Relaxed structures from a DFT study of these cases:
- HfCl4 adsorbed on a full inhibitor layer of pyridine (bound by pyridine → C5H4N* + ½ H2; 4.6 per nm²) on bare Mo(110)
- the reaction [C5H4N]* + HfCl4 → Cl* + [C5H4N]HfCl3* at a full inhibitor layer of pyridine (bound by pyridine → C5H4N* + ½ H2; 4.6 per nm²) on bare Mo(110)
- the reaction HfCl4 → HfCl3* + Cl* at a full inhibitor layer of pyridine (bound by pyridine → C5H4N* + ½ H2; 4.6 per nm²) on bare Mo(110)
- HfCl4 adsorbed on a full inhibitor layer of pyridine (bound by pyridine → C5H4N* + ½ H2; 4.6 per nm²), less one molecule per cell, on bare Mo(110)
- the reaction HfCl4 → HfCl3* + Cl* at a full inhibitor layer of pyridine (bound by pyridine → C5H4N* + ½ H2; 4.6 per nm²), less one molecule per cell, on bare Mo(110)

They can include metastable forms and reference structures, such as a clean host or a free molecule. Learned potentials proposed many of the starting structures, and made any amorphous part.

A slab (C35Cl4H28HfMo88N7), relaxed in r2SCAN+rVV10 with the first 44 atoms held:
163
Lattice="12.9631 0 0 -6.1003 11.8623 0 0 0 30" pbc="T T F"
Mo 6.482 0 6
Mo 9.15 0.539 6
Mo 11.819 1.078 6
Mo 1.525 1.618 6
Mo 4.194 2.157 6
Mo 6.863 2.696 6
Mo 9.532 3.235 6
Mo -0.762 3.774 6
Mo 1.906 4.314 6
Mo 4.575 4.853 6
Mo 7.244 5.392 6
Mo -3.05 5.931 6
Mo -0.381 6.47 6
Mo 2.288 7.01 6
Mo 4.957 7.549 6
Mo 7.625 8.088 6
Mo -2.669 8.627 6
Mo 0 9.166 6
Mo 2.669 9.706 6
Mo 5.338 10.245 6
Mo -4.957 10.784 6
Mo -2.288 11.323 6
Mo 0 0 8.223
Mo 2.669 0.539 8.223
Mo 5.338 1.078 8.223
Mo 8.007 1.618 8.223
Mo 10.676 2.157 8.223
Mo 0.381 2.696 8.223
Mo 3.05 3.235 8.223
Mo 5.719 3.774 8.223
Mo 8.388 4.314 8.223
Mo -1.906 4.853 8.223
Mo 0.763 5.392 8.223
Mo 3.431 5.931 8.223
Mo 6.1 6.47 8.223
Mo 8.769 7.01 8.223
Mo -1.525 7.549 8.223
Mo 1.144 8.088 8.223
Mo 3.813 8.627 8.223
Mo 6.482 9.166 8.223
Mo -3.813 9.706 8.223
Mo -1.144 10.245 8.223
Mo 1.525 10.784 8.223
Mo 4.194 11.323 8.223
Mo 6.461 0.007 10.434
Mo 1.541 1.609 10.423
Mo 2.292 7.02 10.437
Mo 4.968 7.535 10.443
Mo -2.645 8.627 10.441
Mo 2.697 9.685 10.409
Mo 5.307 10.252 10.417
Mo -4.977 10.766 10.445
Mo -2.281 11.31 10.434
Mo 9.147 0.544 10.49
Mo 11.825 1.085 10.463
Mo 4.189 2.178 10.463
Mo 6.888 2.719 10.473
Mo 9.543 3.244 10.524
Mo -0.763 3.781 10.453
Mo 1.91 4.318 10.493
Mo 4.576 4.841 10.477
Mo 7.253 5.38 10.474
Mo 9.891 5.938 10.465
Mo -0.376 6.473 10.461
Mo 7.611 8.089 10.462
Mo 0.041 9.184 10.47
Mo 2.61 0.523 12.539
Mo 5.398 1.04 12.591
Mo 7.916 1.593 12.59
Mo 0.309 2.673 12.649
Mo 0.798 5.432 12.618
Mo 8.797 7.034 12.565
Mo -1.49 7.586 12.591
Mo 1.16 8.088 12.594
Mo 3.876 8.639 12.57
Mo -1.244 10.265 12.627
Mo 4.162 11.345 12.606
Mo 6.817 11.859 12.565
Mo 10.657 2.223 12.727
Mo 5.688 3.764 12.664
Mo -1.809 4.882 12.66
Mo 3.462 5.927 12.676
Mo 6.134 6.517 12.701
Mo 6.525 9.183 12.668
Mo -3.755 9.763 12.676
Mo 1.559 10.805 12.715
Mo 2.997 3.157 12.753
Mo 8.48 4.388 12.81
C 1.04 1.083 14.18
C 3.994 4.324 14.24
C -2.542 6.548 14.21
N 2.189 9.151 14.237
C 3.241 10.124 14.234
N 2.132 1.943 14.395
C -1.011 3.314 14.356
N -0.208 4.486 14.35
N -0.76 11.529 14.36
C 0.622 11.759 14.399
C 6.356 4.915 14.531
N 9.438 5.599 14.514
Cl 8.864 2.583 14.585
N 5.308 3.883 14.747
C 4.595 6.704 14.71
C 7.34 9.316 14.693
N -4.267 9.493 14.74
C 3.579 5.628 14.835
C 6.007 6.308 14.886
H 7.274 4.572 14.981
H -1.125 7.967 15
H 4.335 7.665 15.147
H 6.452 11.661 15.115
H 2.592 5.84 15.216
C 0.442 0.443 15.301
C -1.879 7.221 15.269
H -2.604 11.693 15.284
H 0.754 5.954 15.448
H 6.71 6.939 15.418
H 0.911 7.959 15.373
C 1.757 8.632 15.449
C 0.182 5.041 15.541
C 3.789 10.458 15.513
H 4.573 11.209 15.53
C -1.543 11.802 15.451
C -1.32 2.774 15.637
C 7.264 0.254 15.666
H 8.328 0.388 15.748
H 11.088 1.848 15.673
C 2.563 2.101 15.692
H 3.436 2.717 15.799
H -2.525 9.662 15.82
C 9.188 5.375 15.851
H 5.624 8.988 15.945
C 6.686 9.169 15.925
C -3.595 9.546 15.894
H 8.495 4.591 16.106
C 0.884 0.642 16.574
Hf 4.949 4.988 16.641
C -2.175 6.996 16.583
C 2.34 8.92 16.639
C 5.083 0.278 16.661
C 3.395 9.867 16.678
C 6.483 0.397 16.778
C 1.973 1.511 16.767
C -0.912 3.351 16.808
C -0.127 4.516 16.757
C 9.802 6.039 16.873
C 7.369 9.248 17.13
C -4.223 9.456 17.122
H 0.402 0.156 17.412
H -1.665 7.538 17.372
H 4.426 0.465 17.499
H 1.985 8.438 17.54
H 3.869 10.119 17.618
H 6.932 0.641 17.733
Cl 6.642 3.678 17.7
H 0.239 4.998 17.653
H 2.36 1.726 17.753
H -1.162 2.895 17.759
H 9.524 5.789 17.889
Cl 3.098 4.343 17.974
Cl 5.228 6.935 18.002
H -3.643 9.517 18.034
H 6.832 9.135 18.064

A slab (C35H28Mo88N7), relaxed in r2SCAN+rVV10 with the first 44 atoms held:
158
Lattice="12.9631 0 0 -6.1003 11.8623 0 0 0 25" pbc="T T F"
Mo 6.482 0 6
Mo 9.15 0.539 6
Mo 11.819 1.078 6
Mo 1.525 1.618 6
Mo 4.194 2.157 6
Mo 6.863 2.696 6
Mo 9.532 3.235 6
Mo -0.762 3.774 6
Mo 1.906 4.314 6
Mo 4.575 4.853 6
Mo 7.244 5.392 6
Mo -3.05 5.931 6
Mo -0.381 6.47 6
Mo 2.288 7.01 6
Mo 4.957 7.549 6
Mo 7.625 8.088 6
Mo -2.669 8.627 6
Mo 0 9.166 6
Mo 2.669 9.706 6
Mo 5.338 10.245 6
Mo -4.957 10.784 6
Mo -2.288 11.323 6
Mo 0 0 8.223
Mo 2.669 0.539 8.223
Mo 5.338 1.078 8.223
Mo 8.007 1.618 8.223
Mo 10.676 2.157 8.223
Mo 0.381 2.696 8.223
Mo 3.05 3.235 8.223
Mo 5.719 3.774 8.223
Mo 8.388 4.314 8.223
Mo -1.906 4.853 8.223
Mo 0.763 5.392 8.223
Mo 3.431 5.931 8.223
Mo 6.1 6.47 8.223
Mo 8.769 7.01 8.223
Mo -1.525 7.549 8.223
Mo 1.144 8.088 8.223
Mo 3.813 8.627 8.223
Mo 6.482 9.166 8.223
Mo -3.813 9.706 8.223
Mo -1.144 10.245 8.223
Mo 1.525 10.784 8.223
Mo 4.194 11.323 8.223
Mo 6.465 0.009 10.447
Mo 1.548 1.607 10.431
Mo 6.89 2.696 10.444
Mo -0.747 3.789 10.44
Mo 2.276 7.019 10.434
Mo 4.965 7.535 10.447
Mo 2.688 9.674 10.417
Mo 5.306 10.251 10.419
Mo 9.134 0.533 10.472
Mo 11.821 1.081 10.464
Mo 4.188 2.189 10.466
Mo 9.552 3.251 10.487
Mo 1.903 4.322 10.497
Mo 4.571 4.836 10.459
Mo 7.253 5.37 10.473
Mo 9.897 5.948 10.453
Mo -0.386 6.47 10.477
Mo 7.609 8.088 10.467
Mo -2.647 8.637 10.462
Mo 0.022 9.185 10.483
Mo -4.971 10.77 10.466
Mo -2.278 11.308 10.453
Mo 2.621 0.522 12.589
Mo 5.386 1.052 12.551
Mo 8.029 1.678 12.628
Mo 10.661 2.134 12.609
Mo 0.324 2.671 12.645
Mo 0.767 5.412 12.644
Mo 3.453 5.938 12.631
Mo 8.766 7.041 12.574
Mo -1.517 7.569 12.612
Mo 1.135 8.084 12.617
Mo 3.852 8.646 12.587
Mo 4.176 11.332 12.611
Mo 6.852 11.852 12.58
Mo 5.741 3.797 12.667
Mo 8.409 4.331 12.663
Mo -1.865 4.845 12.682
Mo 6.117 6.515 12.73
Mo 6.486 9.176 12.665
Mo -3.736 9.772 12.72
Mo -1.22 10.273 12.701
Mo 1.574 10.796 12.654
Mo 2.999 3.149 12.759
C 6.883 0.192 14.191
C 1.073 1.145 14.23
C 3.982 4.282 14.244
C -2.678 6.512 14.217
C 3.171 10.125 14.234
C -1.127 3.259 14.26
N -0.261 4.396 14.344
N 9.496 5.331 14.334
N 2.087 9.187 14.267
N 2.198 1.973 14.44
N -0.553 11.606 14.378
N 5.254 3.846 14.669
C 7.246 9.338 14.68
C 6.202 4.826 14.845
C 3.5 5.56 14.766
N -4.362 9.51 14.779
C 5.875 6.221 14.937
C 4.486 6.59 14.886
H 8.529 1.26 15.108
C 7.478 0.992 15.216
H 6.467 11.768 15.204
H 7.127 4.49 15.283
H 2.559 5.643 15.29
H 4.198 7.556 15.291
H -1.577 7.983 15.321
C 0.481 0.525 15.365
H 10.755 1.816 15.432
H 6.585 6.883 15.419
C -2.198 7.096 15.42
H 0.751 8.092 15.43
C 4.897 0.094 15.533
C 11.409 2.682 15.489
C 1.567 8.805 15.492
C 3.622 10.62 15.499
H 4.446 11.327 15.487
H 8.799 3.845 15.61
C 9.274 4.818 15.593
C 0.102 4.858 15.586
H 0.703 5.76 15.578
H -2.221 11.6 15.614
C 2.65 2.149 15.729
H 3.514 2.787 15.829
H 5.458 9.063 15.84
C 6.528 9.2 15.884
H -2.674 9.7 15.94
C -3.746 9.56 15.965
C 6.79 1.326 16.357
C 5.477 0.846 16.52
C 0.958 0.711 16.631
C -1.129 3.139 16.704
C -0.262 4.254 16.749
C 9.66 5.442 16.739
C -2.522 6.613 16.658
C 2.021 9.283 16.679
C 3.078 10.232 16.687
C 2.065 1.562 16.812
H 7.256 1.927 17.13
C 7.163 9.228 17.115
C -4.423 9.425 17.163
H 4.901 1.077 17.406
H 0.482 0.226 17.474
H 11.519 2.649 17.617
H -2.182 7.115 17.556
H 1.569 8.936 17.599
H 3.454 10.629 17.623
H 0.091 4.658 17.689
H 9.419 4.987 17.692
H 2.466 1.764 17.798
H 6.588 9.103 18.028
H -3.879 9.463 18.098

A slab (C30Cl4H24HfMo88N6), relaxed in r2SCAN+rVV10 with the first 44 atoms held:
153
Lattice="12.9631 0 0 -6.1003 11.8623 0 0 0 27.5" pbc="T T F"
Mo 6.482 0 6
Mo 9.15 0.539 6
Mo 11.819 1.078 6
Mo 1.525 1.618 6
Mo 4.194 2.157 6
Mo 6.863 2.696 6
Mo 9.532 3.235 6
Mo -0.762 3.774 6
Mo 1.906 4.314 6
Mo 4.575 4.853 6
Mo 7.244 5.392 6
Mo -3.05 5.931 6
Mo -0.381 6.47 6
Mo 2.288 7.01 6
Mo 4.957 7.549 6
Mo 7.625 8.088 6
Mo -2.669 8.627 6
Mo 0 9.166 6
Mo 2.669 9.706 6
Mo 5.338 10.245 6
Mo -4.957 10.784 6
Mo -2.288 11.323 6
Mo 0 0 8.223
Mo 2.669 0.539 8.223
Mo 5.338 1.078 8.223
Mo 8.007 1.618 8.223
Mo 10.676 2.157 8.223
Mo 0.381 2.696 8.223
Mo 3.05 3.235 8.223
Mo 5.719 3.774 8.223
Mo 8.388 4.314 8.223
Mo -1.906 4.853 8.223
Mo 0.763 5.392 8.223
Mo 3.431 5.931 8.223
Mo 6.1 6.47 8.223
Mo 8.769 7.01 8.223
Mo -1.525 7.549 8.223
Mo 1.144 8.088 8.223
Mo 3.813 8.627 8.223
Mo 6.482 9.166 8.223
Mo -3.813 9.706 8.223
Mo -1.144 10.245 8.223
Mo 1.525 10.784 8.223
Mo 4.194 11.323 8.223
Mo 6.45 -0.001 10.426
Mo 1.529 1.594 10.447
Mo 6.899 2.677 10.406
Mo 9.89 5.961 10.42
Mo 7.595 8.117 10.442
Mo -2.652 8.637 10.448
Mo 9.152 0.528 10.486
Mo 11.801 1.082 10.456
Mo 4.163 2.159 10.453
Mo 9.54 3.244 10.471
Mo -0.745 3.76 10.461
Mo 1.899 4.309 10.472
Mo 4.592 4.87 10.451
Mo 7.251 5.397 10.479
Mo -0.387 6.464 10.486
Mo 2.268 7.006 10.454
Mo 4.976 7.53 10.484
Mo 0.017 9.171 10.488
Mo 2.681 9.686 10.451
Mo 5.331 10.268 10.457
Mo -4.946 10.802 10.459
Mo -2.285 11.298 10.461
Mo 8.827 7.011 12.542
Mo 5.324 1.073 12.568
Mo 7.999 1.626 12.614
Mo 10.646 2.114 12.638
Mo 0.353 2.716 12.603
Mo 3.106 3.216 12.599
Mo 5.79 3.778 12.557
Mo -1.923 4.812 12.63
Mo 3.422 5.861 12.624
Mo -1.469 7.494 12.639
Mo 3.762 8.679 12.574
Mo 6.553 9.193 12.585
Mo -3.762 9.694 12.641
Mo -1.109 10.224 12.646
Mo 4.22 11.333 12.634
Mo 2.671 0.601 12.683
Mo 8.384 4.306 12.65
Mo 0.836 5.395 12.701
Mo 1.163 8.024 12.672
Mo 1.529 10.846 12.658
Mo 6.855 11.855 12.679
Mo 6.014 6.552 12.777
C 6.807 0.613 14.24
C -1.154 3.613 14.242
C 4.587 4.322 14.23
N 9.204 5.572 14.196
C -2.621 6.396 14.179
C 2.898 10.127 14.241
N -0.055 11.27 14.306
N 0.151 4.145 14.381
N 4.704 5.719 14.416
N 2.264 8.864 14.38
C 0.878 0.417 14.628
N 2.197 0.721 14.794
Cl 6.7 8.07 14.849
Cl -3.514 9.614 15.126
H 4.209 2.463 15.208
H 10.205 2.604 15.287
C 4.211 3.532 15.349
H 3.88 11.714 15.323
H 7.643 2.202 15.43
C 11.233 2.955 15.367
C 3.445 10.72 15.414
C 7.136 1.242 15.479
H 7.579 5.039 15.471
C 8.551 5.522 15.513
C -2.187 6.857 15.496
H -1.357 7.557 15.519
H -0.901 9.801 15.527
C -0.34 10.727 15.545
C 0.781 4.072 15.595
H 1.744 4.563 15.642
C 4.403 6.252 15.64
C 2.115 8.323 15.631
H 4.511 7.321 15.727
H 1.552 7.396 15.666
H 5.966 11.63 15.656
C 0.141 0.055 15.771
C 2.779 0.68 16
H 3.849 0.841 16.034
Hf 8.767 7.639 16.537
C -1.046 2.843 16.551
C 3.975 4.086 16.583
C -2.385 6.02 16.646
C 3.356 10.113 16.64
C 6.807 0.692 16.688
C 0.228 3.439 16.671
C 9.394 5.3 16.661
C 4.05 5.488 16.719
C 0.015 11.321 16.716
C 2.638 8.904 16.752
C 0.733 0.032 17.024
C 2.076 0.371 17.148
H 11.465 2.349 17.403
H 3.743 3.456 17.434
H 9.092 4.688 17.502
H -1.695 6.02 17.479
H 3.779 10.582 17.521
H 7.057 1.203 17.611
H 0.774 3.41 17.605
H -0.261 10.84 17.646
H 3.88 5.976 17.67
H 2.488 8.429 17.713
H -5.942 11.597 17.895
H 2.589 0.329 18.1
Cl 6.972 7.159 18.055
Cl -2.864 8.708 18.253

A slab (C30Cl4H24HfMo88N6), relaxed in r2SCAN+rVV10 with the first 44 atoms held:
153
Lattice="12.9631 0 0 -6.1003 11.8623 0 0 0 27.5" pbc="T T F"
Mo 6.482 0 6
Mo 9.15 0.539 6
Mo 11.819 1.078 6
Mo 1.525 1.618 6
Mo 4.194 2.157 6
Mo 6.863 2.696 6
Mo 9.532 3.235 6
Mo -0.762 3.774 6
Mo 1.906 4.314 6
Mo 4.575 4.853 6
Mo 7.244 5.392 6
Mo -3.05 5.931 6
Mo -0.381 6.47 6
Mo 2.288 7.01 6
Mo 4.957 7.549 6
Mo 7.625 8.088 6
Mo -2.669 8.627 6
Mo 0 9.166 6
Mo 2.669 9.706 6
Mo 5.338 10.245 6
Mo -4.957 10.784 6
Mo -2.288 11.323 6
Mo 0 0 8.223
Mo 2.669 0.539 8.223
Mo 5.338 1.078 8.223
Mo 8.007 1.618 8.223
Mo 10.676 2.157 8.223
Mo 0.381 2.696 8.223
Mo 3.05 3.235 8.223
Mo 5.719 3.774 8.223
Mo 8.388 4.314 8.223
Mo -1.906 4.853 8.223
Mo 0.763 5.392 8.223
Mo 3.431 5.931 8.223
Mo 6.1 6.47 8.223
Mo 8.769 7.01 8.223
Mo -1.525 7.549 8.223
Mo 1.144 8.088 8.223
Mo 3.813 8.627 8.223
Mo 6.482 9.166 8.223
Mo -3.813 9.706 8.223
Mo -1.144 10.245 8.223
Mo 1.525 10.784 8.223
Mo 4.194 11.323 8.223
Mo 6.475 0.006 10.444
Mo 1.551 1.611 10.448
Mo 6.901 2.673 10.41
Mo -0.764 3.799 10.428
Mo 9.875 5.975 10.421
Mo 2.26 6.999 10.436
Mo -2.662 8.64 10.447
Mo 2.682 9.685 10.448
Mo -2.27 11.292 10.445
Mo 9.156 0.53 10.488
Mo 11.826 1.092 10.487
Mo 4.187 2.168 10.453
Mo 9.542 3.246 10.477
Mo 1.879 4.3 10.485
Mo 4.581 4.847 10.474
Mo 7.244 5.38 10.493
Mo -0.396 6.47 10.479
Mo 4.972 7.518 10.485
Mo 7.587 8.118 10.461
Mo 0.024 9.179 10.484
Mo 5.327 10.259 10.455
Mo -4.964 10.792 10.456
Mo 8.8 7.02 12.53
Mo 3.796 8.646 12.541
Mo 2.631 0.555 12.555
Mo 5.399 1.078 12.575
Mo 8.012 1.632 12.628
Mo 10.649 2.101 12.641
Mo 5.723 3.788 12.612
Mo -1.921 4.822 12.644
Mo 3.379 5.859 12.601
Mo -1.464 7.525 12.632
Mo 1.158 8.072 12.638
Mo 6.54 9.187 12.611
Mo -1.152 10.26 12.618
Mo 6.845 11.843 12.621
Mo 0.288 2.744 12.668
Mo 3.124 3.169 12.692
Mo 8.423 4.31 12.655
Mo 0.838 5.42 12.698
Mo -3.771 9.735 12.676
Mo 1.561 10.802 12.688
Mo 4.192 11.318 12.651
Mo 6.009 6.502 12.774
C -2.618 6.505 14.141
C 1.122 1.399 14.196
N 9.267 5.613 14.197
C 6.932 0.5 14.257
N 2.45 1.884 14.349
C -1.095 3.733 14.3
N 2.107 9.186 14.304
C 3.23 10.067 14.26
N -0.226 11.412 14.308
N 0.207 4.272 14.418
N 4.474 5.838 14.446
C 5.212 4.667 14.482
Cl 6.613 7.965 14.893
Cl -3.815 9.8 15.145
H 12.462 0.418 15.224
C 0.54 0.719 15.304
H 10.277 2.746 15.378
C -2.219 7.073 15.434
H -1.477 7.867 15.408
C 7.405 1.018 15.499
C 3.122 1.647 15.523
H 8.205 1.753 15.46
C 11.293 3.125 15.454
H 7.737 4.995 15.548
C 8.669 5.548 15.538
H 3.556 7.404 15.453
H 0.739 8.141 15.479
C 1.6 8.799 15.529
H -1.494 10.277 15.521
C 3.809 10.428 15.512
C -0.7 11.012 15.54
H 4.701 11.046 15.49
H 4.128 2.048 15.564
C 0.851 4.236 15.632
C 4.064 6.461 15.59
H 1.83 4.703 15.653
H 6.104 3.231 15.824
C 5.502 4.13 15.769
C 1.238 0.5 16.465
Hf 8.742 7.708 16.517
C 2.557 0.982 16.574
C -0.994 3.078 16.643
C -2.288 6.243 16.608
C 6.895 0.617 16.704
C 0.287 3.669 16.735
C 9.561 5.423 16.663
C 2.156 9.176 16.713
C 3.3 10.005 16.71
C -0.228 11.506 16.718
C 4.268 5.909 16.819
C 5.008 4.711 16.909
H -5.318 11.829 17.292
H -1.577 6.317 17.42
H 3.136 0.824 17.475
H 11.514 2.628 17.518
H 9.331 4.807 17.524
H 7.275 1.033 17.629
H 1.715 8.824 17.637
H 3.78 10.281 17.64
H -0.653 11.13 17.64
H 0.833 3.677 17.67
H 3.907 6.417 17.703
H 5.214 4.275 17.88
Cl 7.11 7.11 18.166
Cl -2.895 8.921 18.16

A slab (C30H24Mo88N6), relaxed in r2SCAN+rVV10 with the first 44 atoms held:
148
Lattice="12.9631 0 0 -6.1003 11.8623 0 0 0 25" pbc="T T F"
Mo 6.482 0 6
Mo 9.15 0.539 6
Mo 11.819 1.078 6
Mo 1.525 1.618 6
Mo 4.194 2.157 6
Mo 6.863 2.696 6
Mo 9.532 3.235 6
Mo -0.762 3.774 6
Mo 1.906 4.314 6
Mo 4.575 4.853 6
Mo 7.244 5.392 6
Mo -3.05 5.931 6
Mo -0.381 6.47 6
Mo 2.288 7.01 6
Mo 4.957 7.549 6
Mo 7.625 8.088 6
Mo -2.669 8.627 6
Mo 0 9.166 6
Mo 2.669 9.706 6
Mo 5.338 10.245 6
Mo -4.957 10.784 6
Mo -2.288 11.323 6
Mo 0 0 8.223
Mo 2.669 0.539 8.223
Mo 5.338 1.078 8.223
Mo 8.007 1.618 8.223
Mo 10.676 2.157 8.223
Mo 0.381 2.696 8.223
Mo 3.05 3.235 8.223
Mo 5.719 3.774 8.223
Mo 8.388 4.314 8.223
Mo -1.906 4.853 8.223
Mo 0.763 5.392 8.223
Mo 3.431 5.931 8.223
Mo 6.1 6.47 8.223
Mo 8.769 7.01 8.223
Mo -1.525 7.549 8.223
Mo 1.144 8.088 8.223
Mo 3.813 8.627 8.223
Mo 6.482 9.166 8.223
Mo -3.813 9.706 8.223
Mo -1.144 10.245 8.223
Mo 1.525 10.784 8.223
Mo 4.194 11.323 8.223
Mo 6.473 0 10.449
Mo 1.544 1.613 10.45
Mo 6.893 2.666 10.408
Mo -0.769 3.806 10.43
Mo 9.874 5.974 10.414
Mo 7.594 8.111 10.444
Mo 2.676 9.676 10.444
Mo -2.261 11.304 10.441
Mo 9.158 0.53 10.481
Mo 11.823 1.102 10.484
Mo 4.183 2.17 10.458
Mo 9.541 3.247 10.475
Mo 1.883 4.306 10.502
Mo 4.569 4.842 10.473
Mo 7.248 5.377 10.478
Mo -0.396 6.476 10.484
Mo 2.269 6.997 10.465
Mo 4.967 7.518 10.463
Mo -2.672 8.64 10.462
Mo 0.019 9.171 10.485
Mo 5.341 10.252 10.455
Mo -4.951 10.798 10.458
Mo 2.632 0.547 12.573
Mo 5.397 1.078 12.591
Mo 8.004 1.64 12.617
Mo 10.651 2.113 12.636
Mo 5.711 3.767 12.64
Mo 8.399 4.3 12.618
Mo 8.749 7.046 12.597
Mo -1.512 7.539 12.642
Mo 3.825 8.656 12.56
Mo 6.509 9.195 12.573
Mo -3.8 9.727 12.59
Mo -1.181 10.244 12.641
Mo 4.192 11.327 12.642
Mo 6.852 11.837 12.637
Mo 0.289 2.748 12.679
Mo 3.121 3.176 12.704
Mo -1.927 4.856 12.651
Mo 0.856 5.429 12.71
Mo 3.425 5.858 12.654
Mo 6.062 6.554 12.651
Mo 1.154 8.078 12.656
Mo 1.577 10.805 12.665
C 6.897 0.38 14.243
C 1.105 1.399 14.18
N 9.246 5.547 14.245
C -2.615 6.452 14.231
C -1.091 3.745 14.295
N 2.164 9.119 14.307
C 3.192 10.106 14.253
N -0.351 11.403 14.325
N 2.437 1.875 14.359
N 0.223 4.261 14.419
N 4.817 6.022 14.402
C 5.235 4.692 14.482
H 12.451 0.332 15.138
C 0.53 0.628 15.238
H 4.327 7.81 15.347
H 8.272 1.558 15.416
H 10.245 2.83 15.386
H 7.807 4.549 15.378
C 7.405 0.906 15.47
C 3.089 1.594 15.532
C 11.268 3.186 15.463
C 8.649 5.227 15.454
C 4.588 6.774 15.523
C -2.19 6.968 15.499
H -1.355 7.664 15.495
H 0.973 7.882 15.487
C 1.743 8.646 15.536
H -1.733 10.43 15.535
C 3.732 10.536 15.505
H 4.515 11.288 15.479
H 4.083 2.012 15.612
C 0.867 4.207 15.634
H 1.866 4.631 15.645
C -0.865 11.081 15.56
C 5.392 4.153 15.795
H 5.772 3.141 15.891
C 1.221 0.348 16.391
C 2.523 0.864 16.542
C 9.073 5.727 16.642
C 6.869 0.57 16.683
C -1.034 3.154 16.66
C 0.278 3.684 16.744
C -2.794 6.626 16.672
C 2.267 9.072 16.715
C 3.293 10.049 16.704
C -0.329 11.541 16.726
C 4.703 6.247 16.777
C 5.119 4.9 16.911
H -5.338 11.624 17.178
H 3.093 0.696 17.446
H 11.448 2.747 17.542
H 8.551 5.44 17.547
H 7.291 0.968 17.599
H 4.496 6.867 17.639
H -2.449 7.04 17.612
H 1.896 8.652 17.641
H 3.731 10.398 17.633
H 0.823 3.68 17.679
H -0.764 11.229 17.667
H 5.246 4.47 17.9

A slab (C30H24Mo88N6), relaxed in r2SCAN+rVV10 with the first 44 atoms held:
148
Lattice="12.9631 0 0 -6.1003 11.8623 0 0 0 25" pbc="T T F"
Mo 6.482 0 6
Mo 9.15 0.539 6
Mo 11.819 1.078 6
Mo 1.525 1.618 6
Mo 4.194 2.157 6
Mo 6.863 2.696 6
Mo 9.532 3.235 6
Mo -0.762 3.774 6
Mo 1.906 4.314 6
Mo 4.575 4.853 6
Mo 7.244 5.392 6
Mo -3.05 5.931 6
Mo -0.381 6.47 6
Mo 2.288 7.01 6
Mo 4.957 7.549 6
Mo 7.625 8.088 6
Mo -2.669 8.627 6
Mo 0 9.166 6
Mo 2.669 9.706 6
Mo 5.338 10.245 6
Mo -4.957 10.784 6
Mo -2.288 11.323 6
Mo 0 0 8.223
Mo 2.669 0.539 8.223
Mo 5.338 1.078 8.223
Mo 8.007 1.618 8.223
Mo 10.676 2.157 8.223
Mo 0.381 2.696 8.223
Mo 3.05 3.235 8.223
Mo 5.719 3.774 8.223
Mo 8.388 4.314 8.223
Mo -1.906 4.853 8.223
Mo 0.763 5.392 8.223
Mo 3.431 5.931 8.223
Mo 6.1 6.47 8.223
Mo 8.769 7.01 8.223
Mo -1.525 7.549 8.223
Mo 1.144 8.088 8.223
Mo 3.813 8.627 8.223
Mo 6.482 9.166 8.223
Mo -3.813 9.706 8.223
Mo -1.144 10.245 8.223
Mo 1.525 10.784 8.223
Mo 4.194 11.323 8.223
Mo 6.446 0.016 10.421
Mo 4.168 2.168 10.445
Mo -0.744 3.746 10.425
Mo 4.576 4.852 10.45
Mo 4.967 7.529 10.445
Mo 9.144 0.534 10.483
Mo 11.811 1.09 10.453
Mo 1.54 1.591 10.45
Mo 6.883 2.694 10.451
Mo 9.546 3.256 10.484
Mo 1.899 4.311 10.462
Mo 7.25 5.394 10.479
Mo 9.899 5.941 10.456
Mo -0.382 6.471 10.486
Mo 2.275 7.025 10.451
Mo 7.607 8.103 10.451
Mo -2.649 8.61 10.458
Mo 0.01 9.182 10.492
Mo 2.671 9.691 10.457
Mo 5.336 10.256 10.473
Mo -4.954 10.777 10.454
Mo -2.293 11.306 10.472
Mo 2.646 0.545 12.612
Mo 5.312 1.067 12.586
Mo 8.011 1.632 12.626
Mo 10.689 2.178 12.641
Mo 0.389 2.696 12.593
Mo 3.09 3.213 12.618
Mo 5.75 3.77 12.617
Mo 0.773 5.422 12.641
Mo 3.409 5.878 12.593
Mo 6.042 6.493 12.623
Mo 8.787 6.99 12.616
Mo -1.52 7.595 12.639
Mo 3.794 8.68 12.589
Mo 6.497 9.143 12.628
Mo -3.813 9.698 12.635
Mo -1.118 10.216 12.641
Mo 4.227 11.34 12.637
Mo 6.821 11.851 12.63
Mo 8.338 4.294 12.676
Mo -1.855 4.865 12.653
Mo 1.154 8.017 12.692
Mo 1.535 10.847 12.671
C 6.835 0.58 14.233
C -1.237 3.306 14.249
C 4.154 4.315 14.237
C -2.678 6.131 14.223
C 2.839 10.088 14.231
C 7.487 10.341 14.236
N -0.095 4.163 14.271
N 4.945 5.504 14.29
N -4.347 11.218 14.267
N -0.116 11.296 14.282
N 9 5.531 14.36
N 2.379 8.745 14.375
H -1.132 7.213 15.291
H 3.772 11.742 15.273
H 3.163 0.363 15.43
H 1.366 5.1 15.419
C -2.136 6.796 15.369
C 3.466 10.701 15.36
C 7.173 1.186 15.486
H 7.763 2.098 15.451
H 10.339 2.233 15.502
H 3.175 2.829 15.456
C 11.222 2.867 15.514
C 3.757 3.747 15.489
C 0.475 4.488 15.489
C 5.21 6.077 15.518
H 5.78 6.999 15.475
H 6.123 9.229 15.48
H -1.115 9.898 15.468
C 7.003 9.865 15.495
C -0.488 10.784 15.515
C -3.793 11.56 15.489
H 7.45 4.991 15.631
C 8.378 5.549 15.583
H 2.193 7.089 15.613
C 2.573 8.103 15.574
C 3.633 10.032 16.544
C -2.816 6.851 16.558
C 3.166 8.701 16.65
C 6.772 0.668 16.683
C -1.172 3.232 16.699
C -0.026 4.066 16.679
C 4.079 4.314 16.69
C 4.822 5.52 16.698
C 8.902 6.188 16.67
C 7.581 10.213 16.681
C -4.266 11.09 16.672
C -0.118 11.351 16.692
H -2.384 7.355 17.414
H 4.103 10.521 17.389
H 7.041 1.155 17.612
H 11.379 2.888 17.64
H 3.771 3.85 17.619
H 0.472 4.363 17.594
H 5.084 6.016 17.624
H 8.364 6.159 17.609
H 3.264 8.142 17.571
H 7.188 9.836 17.618
H -0.445 10.9 17.619
H -3.783 11.396 17.591
